Relaxed structures: Imm2 SrSi6N8(010) on P63mc CdSe(11-20)

3 cells of SrSi6N8(010) on 2 of CdSe(11-20), with [100] along [1-100]; the film is strained by −2.2% and −4.7% in the plane and +2.2% along its normal. The learned potential PET-MAD placed the film on the substrate, for up to three pairs of terminations. DFT then relaxed up to 6 Å on each side of the interface, with the rest of the substrate held and the rest of the film rigid, and the same atoms of each slab alone.

The interface (44 Cd, 96 N, 44 Se, 72 Si and 12 Sr atoms), relaxed in r2SCAN+rVV10:
268
Lattice="0 7.4971 0 -14.0974 0 0 0 0 56" pbc="T T F"
Se -13.358 2.359 7.447
Se -6.309 2.359 7.447
Se -9.834 5.131 7.447
Se -2.785 5.131 7.447
Cd -10.956 2.926 8.143
Cd -3.907 2.926 8.143
Cd -7.429 4.565 8.142
Cd -0.38 4.565 8.142
Cd -7.071 1.241 9.688
Cd -0.022 1.241 9.688
Cd -10.598 6.252 9.688
Cd -3.549 6.252 9.688
Se -9.749 1.275 9.783
Se -2.7 1.275 9.783
Se -13.274 6.218 9.782
Se -6.225 6.218 9.782
Se -13.26 2.482 11.896
Se -6.212 2.482 11.896
Se -9.737 5.013 11.897
Se -2.688 5.013 11.897
Cd -10.605 2.511 11.963
Cd -3.556 2.511 11.963
Cd -7.08 4.984 11.963
Cd -0.031 4.984 11.963
Se -9.703 1.25 14.083
Cd -7.05 1.25 14.083
Se -2.654 1.25 14.083
Cd -0.002 1.25 14.083
Se -13.227 6.248 14.083
Cd -10.575 6.248 14.083
Se -6.179 6.248 14.083
Cd -3.526 6.248 14.083
Se -13.227 2.499 16.247
Cd -10.575 2.499 16.247
Se -6.179 2.499 16.247
Cd -3.526 2.499 16.247
Se -9.703 4.998 16.247
Cd -7.05 4.998 16.247
Se -2.654 4.998 16.247
Cd -0.002 4.998 16.247
Se -9.703 1.25 18.412
Cd -7.05 1.25 18.412
Se -2.654 1.25 18.412
Cd -0.002 1.25 18.412
Se -13.227 6.248 18.412
Cd -10.575 6.248 18.412
Se -6.179 6.248 18.412
Cd -3.526 6.248 18.412
Se -13.227 2.499 20.576
Cd -10.575 2.499 20.576
Se -6.179 2.499 20.576
Cd -3.526 2.499 20.576
Se -9.703 4.998 20.576
Cd -7.05 4.998 20.576
Se -2.654 4.998 20.576
Cd -0.002 4.998 20.576
Se -9.703 1.25 22.74
Cd -7.05 1.25 22.74
Se -2.654 1.25 22.74
Cd -0.002 1.25 22.74
Se -13.227 6.248 22.74
Cd -10.575 6.248 22.74
Se -6.179 6.248 22.74
Cd -3.526 6.248 22.74
Cd -7.351 4.977 24.744
Cd -10.547 2.619 24.806
Cd -3.66 2.572 24.817
Se -13.191 2.505 24.89
Cd -14.027 4.988 24.879
Se -2.592 4.985 24.869
Se -6.301 2.558 25
Se -9.909 5.112 25.074
Se -6.153 6.574 26.56
Se -2.384 1.289 26.767
Cd -3.541 6.476 26.823
Se -9.98 0.897 26.865
Cd -13.851 1.315 27.143
Cd -7.393 1.327 27.148
Se -13.244 6.229 27.136
Cd -10.82 6.205 28.296
Cd -6.393 5.261 28.708
Cd -0.951 5.259 28.693
Cd -10.736 2.409 28.816
Se -8.897 4.405 28.937
Se -3.529 4.714 28.907
Cd -3.016 2.079 29.126
Se -13.284 2.955 29.242
Se -7.076 2.177 29.74
N -10.814 5.958 30.575
N -6.004 0.983 30.712
N -1.367 1.292 30.737
N -10.5 1.383 30.755
N -5.949 5.57 30.792
N -1.149 5.832 30.795
N -12.971 7.456 30.837
N -8.294 7.116 30.855
N -3.613 7.2 30.94
Si -4.324 1.32 31.034
Si -13.829 1.473 31.042
Si -9.198 5.647 30.998
Si -8.86 1.236 31.149
Si -4.271 5.642 31.086
Si -1.945 7.295 31.318
Si -11.294 7.436 31.277
Si -13.696 6.008 31.352
Si -6.655 7.019 31.362
N -13.396 2.1 32.544
N -8.825 4.909 32.465
N -3.896 4.915 32.543
N -8.493 1.944 32.608
N -4.064 1.992 32.569
Sr -11.149 3.441 32.585
Sr -1.836 3.422 32.564
Sr -6.437 3.523 32.646
N -13.203 5.048 32.579
Si -11.33 7.253 33.642
Si -6.637 7.178 33.684
Si -1.929 7.223 33.665
Si -13.666 1.34 34.017
Si -4.278 1.267 34.05
Si -8.994 5.619 33.989
Si -4.228 5.632 34.024
Si -8.92 1.259 34.068
Si -13.627 5.687 34.084
N -8.275 7.166 34.194
N -3.561 7.205 34.201
N -12.967 7.27 34.172
N -10.618 1.148 34.37
N -5.949 1.068 34.423
N -1.244 1.137 34.379
N -10.659 5.836 34.378
N -5.922 5.767 34.365
N -1.219 5.817 34.384
N -3.593 2.046 35.447
N -12.972 2.077 35.424
N -8.276 4.836 35.376
N -3.576 4.867 35.434
N -8.294 2.022 35.485
N -12.986 4.899 35.468
N -10.614 3.477 35.623
N -5.918 3.452 35.627
N -1.216 3.466 35.628
Si -11.291 1.898 35.784
Si -6.602 1.878 35.795
Si -1.907 1.892 35.788
Si -6.6 5.028 35.781
Si -1.894 5.041 35.784
Si -11.294 5.052 35.784
Si -13.676 3.465 36.123
Si -8.977 3.465 36.123
Si -4.277 3.465 36.123
N -11.009 1.203 37.282
N -6.31 1.203 37.282
N -1.611 1.203 37.282
N -11.009 5.726 37.281
N -6.31 5.726 37.281
N -1.61 5.726 37.281
Sr -13.495 7.214 37.283
Sr -8.796 7.214 37.283
Sr -4.096 7.214 37.283
Si -13.674 3.465 38.441
Si -8.975 3.465 38.441
Si -4.276 3.465 38.441
Si -11.296 1.895 38.775
Si -6.597 1.895 38.775
Si -1.897 1.895 38.775
Si -11.294 5.035 38.775
Si -6.595 5.035 38.775
Si -1.896 5.035 38.775
N -10.611 3.465 38.938
N -5.912 3.465 38.938
N -1.213 3.465 38.938
N -12.978 2.059 39.128
N -8.278 2.059 39.128
N -3.579 2.059 39.128
N -12.976 4.871 39.129
N -8.277 4.871 39.129
N -3.578 4.871 39.129
N -10.628 1.121 40.169
N -5.928 1.121 40.169
N -1.229 1.121 40.169
N -10.627 5.809 40.17
N -5.927 5.809 40.17
N -1.228 5.809 40.17
N -12.964 7.213 40.364
N -8.265 7.213 40.364
N -3.565 7.213 40.364
Si -13.646 1.286 40.524
Si -8.947 1.286 40.524
Si -4.247 1.286 40.524
Si -13.645 5.643 40.524
Si -8.946 5.643 40.524
Si -4.247 5.643 40.524
Si -11.326 7.213 40.859
Si -6.627 7.213 40.859
Si -1.928 7.213 40.859
N -13.358 1.978 42.017
N -8.659 1.978 42.017
N -3.96 1.978 42.017
Sr -11.145 3.465 42.02
Sr -6.446 3.465 42.02
Sr -1.747 3.465 42.02
N -13.358 4.951 42.018
N -8.659 4.951 42.018
N -3.96 4.951 42.018
Si -11.325 7.214 43.177
Si -6.625 7.214 43.177
Si -1.926 7.214 43.177
Si -13.64 1.289 43.51
Si -8.941 1.289 43.51
Si -4.242 1.289 43.51
Si -13.642 5.641 43.51
Si -8.943 5.641 43.51
Si -4.244 5.641 43.51
N -12.962 7.213 43.664
N -8.263 7.213 43.664
N -3.564 7.213 43.664
N -10.628 1.13 43.849
N -5.929 1.13 43.849
N -1.23 1.13 43.849
N -10.63 5.802 43.85
N -5.931 5.802 43.85
N -1.231 5.802 43.85
N -12.987 2.062 44.919
N -8.288 2.062 44.919
N -3.589 2.062 44.919
N -12.988 4.868 44.918
N -8.289 4.868 44.918
N -3.59 4.868 44.918
N -10.619 3.465 45.139
N -5.92 3.465 45.139
N -1.221 3.465 45.139
Si -11.305 1.895 45.225
Si -6.606 1.895 45.225
Si -1.906 1.895 45.225
Si -11.306 5.036 45.226
Si -6.606 5.036 45.226
Si -1.907 5.036 45.226
Si -13.677 3.466 45.664
Si -8.977 3.466 45.664
Si -4.278 3.466 45.664
N -10.967 1.178 46.73
N -6.268 1.178 46.73
N -1.569 1.178 46.73
N -10.968 5.753 46.73
N -6.269 5.753 46.73
N -1.57 5.753 46.73
Sr -13.506 7.215 46.841
Sr -8.807 7.215 46.841
Sr -4.108 7.215 46.841
Si -11.52 2.055 48.002
Si -6.821 2.055 48.002
Si -2.121 2.055 48.002
Si -11.518 4.875 48.002
Si -6.818 4.875 48.002
Si -2.119 4.875 48.002
Si -13.681 3.465 48.08
Si -8.982 3.465 48.08
Si -4.283 3.465 48.08
N -13.054 1.932 48.546
N -8.355 1.932 48.546
N -3.656 1.932 48.546
N -10.667 3.464 48.455
N -5.968 3.464 48.455
N -1.268 3.464 48.455
N -13.052 4.998 48.546
N -8.353 4.998 48.546
N -3.654 4.998 48.546

The strained slab of Imm2 SrSi6N8(010) alone (96 N, 72 Si and 12 Sr atoms), relaxed in r2SCAN+rVV10:
180
Lattice="0 7.4971 0 -14.0974 0 0 0 0 32" pbc="T T F"
N -10.719 1.272 7.099
N -6.019 1.272 7.099
N -1.32 1.272 7.099
N -10.718 5.714 7.098
N -6.019 5.714 7.098
N -1.32 5.714 7.098
N -13.029 7.242 7.202
N -8.329 7.242 7.202
N -3.63 7.242 7.202
Si -13.88 1.16 7.631
Si -9.181 1.16 7.631
Si -4.481 1.16 7.631
Si -13.88 5.826 7.63
Si -9.181 5.826 7.63
Si -4.481 5.826 7.63
Si -11.344 7.241 7.575
Si -6.644 7.241 7.575
Si -1.945 7.241 7.575
Sr -11.16 3.493 8.789
Sr -6.461 3.493 8.789
Sr -1.762 3.493 8.789
N -13.336 2.041 8.91
N -8.637 2.041 8.909
N -3.938 2.041 8.91
N -13.336 4.944 8.908
N -8.637 4.944 8.908
N -3.938 4.944 8.908
Si -11.338 7.241 9.971
Si -6.639 7.241 9.971
Si -1.94 7.241 9.971
Si -13.659 1.319 10.408
Si -8.96 1.319 10.408
Si -4.261 1.319 10.408
Si -13.659 5.665 10.408
Si -8.96 5.665 10.408
Si -4.261 5.665 10.408
N -12.978 7.24 10.511
N -8.278 7.24 10.511
N -3.579 7.24 10.511
N -10.644 1.146 10.723
N -5.945 1.146 10.723
N -1.246 1.146 10.723
N -10.644 5.838 10.722
N -5.945 5.838 10.722
N -1.246 5.838 10.722
N -12.988 2.078 11.799
N -8.289 2.078 11.799
N -3.589 2.078 11.799
N -12.987 4.906 11.798
N -8.288 4.906 11.798
N -3.589 4.906 11.798
N -10.618 3.492 11.976
N -5.919 3.492 11.976
N -1.22 3.492 11.976
Si -11.298 1.916 12.134
Si -6.599 1.916 12.134
Si -1.9 1.916 12.134
Si -11.298 5.068 12.133
Si -6.599 5.068 12.133
Si -1.9 5.068 12.133
Si -13.681 3.492 12.474
Si -8.982 3.492 12.474
Si -4.283 3.492 12.474
N -11.014 1.23 13.633
N -6.315 1.23 13.633
N -1.616 1.23 13.633
N -11.014 5.754 13.632
N -6.315 5.754 13.632
N -1.616 5.754 13.632
Sr -13.5 7.242 13.634
Sr -8.801 7.242 13.634
Sr -4.102 7.242 13.634
Si -13.68 3.493 14.792
Si -8.98 3.493 14.792
Si -4.281 3.493 14.792
Si -11.301 1.923 15.126
Si -6.602 1.923 15.126
Si -1.903 1.923 15.126
Si -11.3 5.063 15.126
Si -6.601 5.063 15.126
Si -1.902 5.063 15.126
N -10.617 3.492 15.289
N -5.918 3.492 15.289
N -1.219 3.492 15.289
N -12.983 2.087 15.479
N -8.284 2.087 15.479
N -3.585 2.087 15.479
N -12.981 4.899 15.48
N -8.282 4.899 15.48
N -3.583 4.899 15.48
N -10.633 1.149 16.52
N -5.934 1.149 16.52
N -1.235 1.149 16.52
N -10.632 5.836 16.521
N -5.933 5.836 16.521
N -1.234 5.836 16.521
N -12.969 7.241 16.715
N -8.27 7.241 16.715
N -3.571 7.241 16.715
Si -13.651 1.314 16.875
Si -8.952 1.314 16.875
Si -4.253 1.314 16.875
Si -13.651 5.671 16.875
Si -8.951 5.671 16.875
Si -4.252 5.671 16.875
Si -11.332 7.241 17.21
Si -6.633 7.241 17.21
Si -1.934 7.241 17.21
N -13.364 2.005 18.369
N -8.665 2.005 18.369
N -3.966 2.005 18.369
Sr -11.151 3.493 18.37
Sr -6.452 3.493 18.37
Sr -1.753 3.493 18.37
N -13.364 4.979 18.369
N -8.665 4.979 18.369
N -3.966 4.979 18.369
Si -11.33 7.241 19.528
Si -6.631 7.241 19.528
Si -1.932 7.241 19.528
Si -13.646 1.316 19.861
Si -8.947 1.316 19.861
Si -4.248 1.316 19.861
Si -13.648 5.668 19.861
Si -8.949 5.668 19.861
Si -4.25 5.668 19.861
N -12.968 7.24 20.015
N -8.269 7.24 20.015
N -3.57 7.24 20.015
N -10.634 1.157 20.2
N -5.935 1.157 20.2
N -1.236 1.157 20.2
N -10.635 5.83 20.201
N -5.936 5.83 20.201
N -1.237 5.83 20.201
N -12.993 2.09 21.27
N -8.294 2.09 21.27
N -3.595 2.09 21.27
N -12.994 4.895 21.269
N -8.295 4.895 21.269
N -3.595 4.895 21.269
N -10.625 3.492 21.49
N -5.926 3.492 21.49
N -1.226 3.492 21.49
Si -11.31 1.922 21.576
Si -6.611 1.922 21.576
Si -1.912 1.922 21.576
Si -11.311 5.063 21.577
Si -6.612 5.063 21.577
Si -1.913 5.063 21.577
Si -13.682 3.493 22.015
Si -8.983 3.493 22.015
Si -4.284 3.493 22.015
N -10.973 1.206 23.081
N -6.274 1.206 23.081
N -1.575 1.206 23.081
N -10.974 5.781 23.081
N -6.275 5.781 23.081
N -1.576 5.781 23.081
Sr -13.512 7.243 23.192
Sr -8.813 7.243 23.192
Sr -4.114 7.243 23.192
Si -11.525 2.083 24.352
Si -6.826 2.083 24.352
Si -2.127 2.083 24.352
Si -13.687 3.493 24.431
Si -8.988 3.493 24.431
Si -4.289 3.493 24.431
Si -11.523 4.902 24.353
Si -6.824 4.902 24.353
Si -2.125 4.902 24.353
N -10.672 3.492 24.806
N -5.973 3.492 24.806
N -1.274 3.492 24.806
N -13.06 1.959 24.898
N -8.361 1.959 24.898
N -3.661 1.959 24.898
N -13.057 5.026 24.897
N -8.358 5.026 24.897
N -3.659 5.026 24.897
